Relaxed crystal structures

Sr2Cu(SeO3)2Cl2 (P21/c), relaxed in r2SCAN:
{"group": "P2_1/c", "cell": {"a": 5.234, "b": 6.552, "c": 13.299, "beta": 111.74}, "sites": [["Sr", "4e", 0.2867, 0.2214, 0.7691], ["Cu", "2a", 0, 0, 0], ["Se", "4e", 0.4222, 0.7504, 0.9279], ["Cl", "4e", 0.0808, 0.6425, 0.1157], ["O", "4e", 0.1225, 0.6083, 0.3858], ["O", "4e", 0.3661, 0.5963, 0.8222], ["O", "4e", 0.377, 0.0663, 0.1024]]}

Sr2CuTeO6 (I4/m), relaxed in r2SCAN:
{"group": "I4/m", "cell": {"a": 5.417, "c": 8.557}, "sites": [["Sr", "4d", 0, 0.5, 0.25], ["Cu", "2a", 0, 0, 0], ["Te", "2b", 0, 0, 0.5], ["O", "4e", 0, 0, 0.276], ["O", "8h", 0.3035, 0.2012, 0]]}

Sr2CuTaO6 (I4/m), relaxed in r2SCAN:
{"group": "I4/m", "cell": {"a": 5.547, "c": 7.924}, "sites": [["Sr", "4d", 0, 0.5, 0.25], ["Cu", "2a", 0, 0, 0], ["Ta", "2b", 0, 0, 0.5], ["O", "4e", 0, 0, 0.2507], ["O", "8h", 0.2828, 0.2182, 0]]}

Sr2CuTaO6 (I4/m), relaxed in HSE06:
{"group": "I4/m", "cell": {"a": 5.54, "c": 7.887}, "sites": [["Sr", "4d", 0, 0.5, 0.25], ["Cu", "2a", 0, 0, 0], ["Ta", "2b", 0, 0, 0.5], ["O", "4e", 0, 0, 0.2503], ["O", "8h", 0.2777, 0.2227, 0]]}

SrLaCuPtO6 (R3), relaxed in r2SCAN:
{"group": "R3", "cell": {"a": 5.646, "c": 13.215}, "sites": [["Cu", "3a", 0, 0, 0], ["Pt", "3a", 0, 0, 0.4989], ["Sr", "3a", 0, 0, 0.2491], ["La", "3a", 0, 0, 0.75], ["O", "9b", 0.0907, 0.3342, 0.0816], ["O", "9b", 0.9005, 0.6674, 0.915]]}

Ba2CuNbO6 (Fm-3m), relaxed in r2SCAN:
{"group": "Fm-3m", "cell": {"a": 8.063}, "sites": [["Ba", "8c", 0.25, 0.25, 0.25], ["Cu", "4a", 0, 0, 0], ["Nb", "4b", 0.5, 0.5, 0.5], ["O", "24e", 0.2527, 0, 0]]}

Ba2CuNbO6 (I4/mmm), relaxed in r2SCAN:
{"group": "I4/mmm", "cell": {"a": 5.461, "c": 9.116}, "sites": [["Ba", "4d", 0, 0.5, 0.25], ["Cu", "2a", 0, 0, 0], ["Nb", "2b", 0, 0, 0.5], ["O", "4e", 0, 0, 0.2861], ["O", "8h", 0.2402, 0.2402, 0]]}

Ba2CuNbO6 (R-3m), relaxed in r2SCAN:
{"group": "R-3m", "cell": {"a": 5.782, "c": 28.557}, "sites": [["Ba", "6c", 0, 0, 0.1316], ["Ba", "6c", 0, 0, 0.2858], ["Cu", "3a", 0, 0, 0], ["Cu", "3b", 0, 0, 0.5], ["Nb", "6c", 0, 0, 0.408], ["O", "18h", 0.4863, 0.5137, 0.1221], ["O", "18h", 0.4997, 0.5003, 0.2936]]}
